Relaxed structures: Fm-3m Au(111) on R-3m NiBr2(0001)

12 cells of Au(111) on 7 of NiBr2(0001), with [1-21] along [5-4-10]; the film is strained by −4.3% and −4.3% in the plane and +5.7% along its normal. The learned potential PET-MAD placed the film on the substrate, for up to three pairs of terminations. DFT then relaxed up to 6 Å on each side of the interface, with the rest of the substrate held and the rest of the film rigid, and the same atoms of each slab alone.

The interface (Au60Br42Ni21), relaxed in r2SCAN+rVV10:
123
Lattice="-1.8214 9.4645 0 -7.2858 -6.3097 0 0 0 43.2" pbc="T T F"
Br -5.464 -3.155 7.275
Br -7.286 0 7.275
Br -3.643 0 7.275
Br 0 0 7.275
Br -5.464 3.155 7.275
Br -1.821 3.155 7.275
Br -3.643 6.31 7.275
Ni -7.286 -2.103 8.694
Ni -3.643 -2.103 8.694
Ni -5.464 1.052 8.694
Ni -1.821 1.052 8.694
Ni -7.286 4.206 8.694
Ni -3.643 4.206 8.694
Ni -1.821 7.361 8.694
Br -7.286 -4.206 10.113
Br -5.464 -1.052 10.113
Br -1.821 -1.052 10.113
Br -7.286 2.103 10.113
Br -3.643 2.103 10.113
Br -5.464 5.258 10.113
Br -1.821 5.258 10.113
Br -7.286 -2.103 13.346
Br -3.643 -2.103 13.346
Br -5.464 1.052 13.346
Br -1.821 1.052 13.346
Br -7.286 4.206 13.346
Br -3.643 4.206 13.346
Br -1.821 7.361 13.346
Ni -7.286 -4.206 14.765
Ni -5.464 -1.052 14.765
Ni -1.821 -1.052 14.765
Ni -7.286 2.103 14.765
Ni -3.643 2.103 14.765
Ni -5.464 5.258 14.765
Ni -1.821 5.258 14.765
Br -5.464 -3.155 16.184
Br -7.286 0 16.184
Br -3.643 0 16.184
Br 0 0 16.184
Br -5.464 3.155 16.184
Br -1.821 3.155 16.184
Br -3.643 6.31 16.184
Br -7.285 -4.207 19.446
Br -5.465 -1.052 19.446
Br -1.823 -1.051 19.446
Br -7.287 2.102 19.446
Br -3.643 2.104 19.446
Br -5.464 5.258 19.446
Br -1.823 5.257 19.446
Ni -5.464 -3.155 20.86
Ni -7.286 -0.001 20.86
Ni -3.643 0.001 20.86
Ni 0 0 20.861
Ni -5.465 3.154 20.86
Ni -1.821 3.155 20.861
Ni -3.643 6.311 20.861
Br -7.286 -2.102 22.29
Br -3.643 -2.103 22.29
Br -5.464 1.052 22.29
Br -1.822 1.052 22.29
Br -7.286 4.207 22.289
Br -3.643 4.206 22.29
Br -1.822 7.361 22.29
Au -6.311 -3.678 25.678
Au -8.132 -1.573 25.671
Au -5.4 -1.049 25.679
Au -2.668 -0.524 25.678
Au -7.221 1.054 25.679
Au -4.487 1.579 25.676
Au -1.755 2.106 25.673
Au -9.042 3.157 25.682
Au -6.31 3.682 25.677
Au -3.577 4.209 25.676
Au -5.401 6.311 25.674
Au -2.669 6.838 25.673
Au -7.8 -3.146 28.244
Au -5.067 -2.62 28.246
Au -6.889 -0.517 28.245
Au -4.156 0.009 28.246
Au -1.424 0.536 28.247
Au -8.71 1.586 28.246
Au -5.978 2.112 28.247
Au -3.246 2.638 28.243
Au -7.799 4.215 28.247
Au -5.067 4.742 28.244
Au -2.335 5.267 28.242
Au -4.156 7.371 28.243
Au -7.426 -4.714 30.729
Au -6.516 -2.085 30.729
Au -3.783 -1.559 30.729
Au -8.337 0.019 30.729
Au -5.605 0.544 30.729
Au -2.873 1.07 30.729
Au -7.426 2.648 30.729
Au -4.694 3.174 30.729
Au -1.962 3.699 30.729
Au -6.516 5.277 30.729
Au -3.783 5.803 30.729
Au -2.873 8.432 30.729
Au -6.205 -3.664 33.254
Au -8.027 -1.561 33.254
Au -5.295 -1.035 33.254
Au -2.562 -0.509 33.254
Au -7.116 1.068 33.254
Au -4.384 1.594 33.254
Au -1.652 2.12 33.254
Au -8.938 3.172 33.254
Au -6.205 3.697 33.254
Au -3.473 4.223 33.254
Au -5.295 6.327 33.254
Au -2.562 6.852 33.254
Au -7.724 -3.14 35.841
Au -4.992 -2.614 35.841
Au -6.813 -0.511 35.841
Au -4.081 0.015 35.841
Au -1.349 0.541 35.841
Au -8.634 1.592 35.841
Au -5.902 2.118 35.841
Au -3.17 2.644 35.841
Au -7.724 4.221 35.841
Au -4.992 4.747 35.841
Au -2.26 5.273 35.841
Au -4.081 7.376 35.841

The strained slab of Fm-3m Au(111) alone (Au60), relaxed in r2SCAN+rVV10:
60
Lattice="-1.8214 9.4645 0 -7.2858 -6.3097 0 0 0 24" pbc="T T F"
Au -6.296 -3.701 6.933
Au -8.118 -1.598 6.935
Au -5.385 -1.072 6.934
Au -2.653 -0.546 6.933
Au -7.207 1.031 6.934
Au -4.475 1.557 6.938
Au -1.743 2.083 6.936
Au -9.028 3.134 6.932
Au -6.296 3.66 6.933
Au -3.564 4.186 6.935
Au -5.385 6.289 6.932
Au -2.653 6.815 6.932
Au -7.805 -3.143 9.514
Au -5.073 -2.617 9.512
Au -6.895 -0.514 9.513
Au -4.163 0.012 9.514
Au -1.43 0.537 9.513
Au -8.717 1.589 9.511
Au -5.985 2.115 9.514
Au -3.252 2.641 9.514
Au -7.806 4.218 9.512
Au -5.074 4.745 9.512
Au -2.341 5.27 9.513
Au -4.163 7.373 9.512
Au -7.49 -4.699 12.008
Au -6.579 -2.07 12.008
Au -3.847 -1.544 12.008
Au -8.401 0.034 12.008
Au -5.669 0.559 12.008
Au -2.937 1.085 12.008
Au -7.49 2.663 12.008
Au -4.758 3.188 12.008
Au -2.026 3.714 12.008
Au -6.58 5.292 12.008
Au -3.847 5.817 12.008
Au -2.937 8.446 12.008
Au -6.269 -3.649 14.533
Au -8.091 -1.546 14.533
Au -5.359 -1.02 14.533
Au -2.626 -0.494 14.533
Au -7.18 1.083 14.533
Au -4.448 1.609 14.533
Au -1.716 2.135 14.533
Au -9.001 3.187 14.533
Au -6.269 3.712 14.533
Au -3.537 4.238 14.533
Au -5.359 6.341 14.533
Au -2.626 6.867 14.533
Au -7.788 -3.125 17.12
Au -5.056 -2.599 17.12
Au -6.877 -0.496 17.12
Au -4.145 0.03 17.12
Au -1.413 0.556 17.12
Au -8.698 1.607 17.12
Au -5.966 2.133 17.12
Au -3.234 2.659 17.12
Au -7.788 4.236 17.12
Au -5.056 4.762 17.12
Au -2.323 5.288 17.12
Au -4.145 7.391 17.12
